Relaxed surfaces of UAuPt4 (F-43m)

Miller indices refer to the conventional cell with roughly a = 7.5 Å. A slab's termination, or an adsorbate's site, needn't be the most stable one. Unless it was free, the lattice is the bulk crystal's, which may come from another functional.

A (111) slab (2 Au, 8 Pt and 2 U atoms), relaxed in RPBE with the first 6 atoms held:
12
Lattice="5.3607 0 0 -2.6804 4.6425 0 0 0 22.5351" pbc="T T F"
Au 0 3.095 6.606
Pt 2.68 1.548 6.948
U 0 0 7.724
Pt -1.336 2.324 9.198
Pt 1.336 2.324 9.198
Pt 0 4.638 9.198
Au 0 0 10.81
Pt 0 3.095 11.38
U 2.68 1.548 11.973
Pt 0 1.525 13.535
Pt -1.359 3.88 13.535
Pt 1.359 3.88 13.535

A (111) slab with H added as an adsorbate (2 Au, 1 H, 8 Pt and 2 U atoms), relaxed in RPBE with the first 6 atoms held:
13
Lattice="5.3607 0 0 -2.6804 4.6425 0 0 0 22.5351" pbc="T T F"
Pt 0 1.525 6.508
Pt -1.359 3.88 6.508
Pt 1.359 3.88 6.508
U 2.68 1.548 8.104
Pt 0 3.095 8.656
Au 0 0 9.198
Pt 2.68 0.003 10.841
Pt 1.342 2.319 10.841
Pt 4.017 2.319 10.841
U 5.36 0 12.328
Pt 2.679 1.547 13.175
Au -0.003 3.093 13.43
H 2.677 1.545 14.764

A (111) slab with S added as an adsorbate (2 Au, 8 Pt, 1 S and 2 U atoms), relaxed in RPBE with the first 6 atoms held:
13
Lattice="5.3607 0 0 -2.6804 4.6425 0 0 0 22.5351" pbc="T T F"
Au 0 3.095 6.606
Pt 2.68 1.548 6.948
U 0 0 7.724
Pt -1.336 2.324 9.198
Pt 1.336 2.324 9.198
Pt 0 4.638 9.198
Au 0 0 10.844
Pt 0 3.095 11.397
U 2.68 1.547 11.94
Pt 0 1.563 13.598
Pt -1.327 3.861 13.598
Pt 1.327 3.861 13.598
S 0 0 15.317

A (111) slab with S added as an adsorbate (2 Au, 8 Pt, 1 S and 2 U atoms), relaxed in RPBE with the first 6 atoms held:
13
Lattice="5.3607 0 0 -2.6804 4.6425 0 0 0 22.5351" pbc="T T F"
Pt 0 1.525 6.508
Pt -1.359 3.88 6.508
Pt 1.359 3.88 6.508
U 2.68 1.548 8.104
Pt 0 3.095 8.656
Au 0 0 9.198
Pt 2.729 0.023 10.798
Pt 1.364 2.325 10.816
Pt -1.314 2.349 10.882
U -2.577 4.635 12.358
Pt 2.692 1.566 13.107
Au 0.033 2.98 13.435
S 1.475 0.195 14.591

A (111) slab with S added as an adsorbate (2 Au, 8 Pt, 1 S and 2 U atoms), relaxed in RPBE with the first 6 atoms held:
13
Lattice="5.3607 0 0 -2.6804 4.6425 0 0 0 22.5351" pbc="T T F"
Pt 0 1.525 6.508
Pt -1.359 3.88 6.508
Pt 1.359 3.88 6.508
U 2.68 1.548 8.104
Pt 0 3.095 8.656
Au 0 0 9.198
Pt 2.687 0.007 10.824
Pt 1.35 2.324 10.824
Pt -1.33 2.327 10.853
U 0.049 0.028 12.361
Pt 2.732 1.577 13.109
Au -0.15 3.008 13.488
S 1.185 0.684 14.598

A (111) slab (2 Au, 8 Pt and 2 U atoms), relaxed in RPBE with the first 6 atoms held:
12
Lattice="5.3607 0 0 -2.6804 4.6425 0 0 0 22.5351" pbc="T T F"
Pt 0 1.525 6.508
Pt -1.359 3.88 6.508
Pt 1.359 3.88 6.508
U 2.68 1.548 8.104
Pt 0 3.095 8.656
Au 0 0 9.198
Pt 1.337 2.3 10.825
Pt 4.021 2.305 10.825
Pt 0.002 4.62 10.864
U 2.679 4.621 12.308
Pt 2.678 1.594 13.088
Au -0.004 3.05 13.433
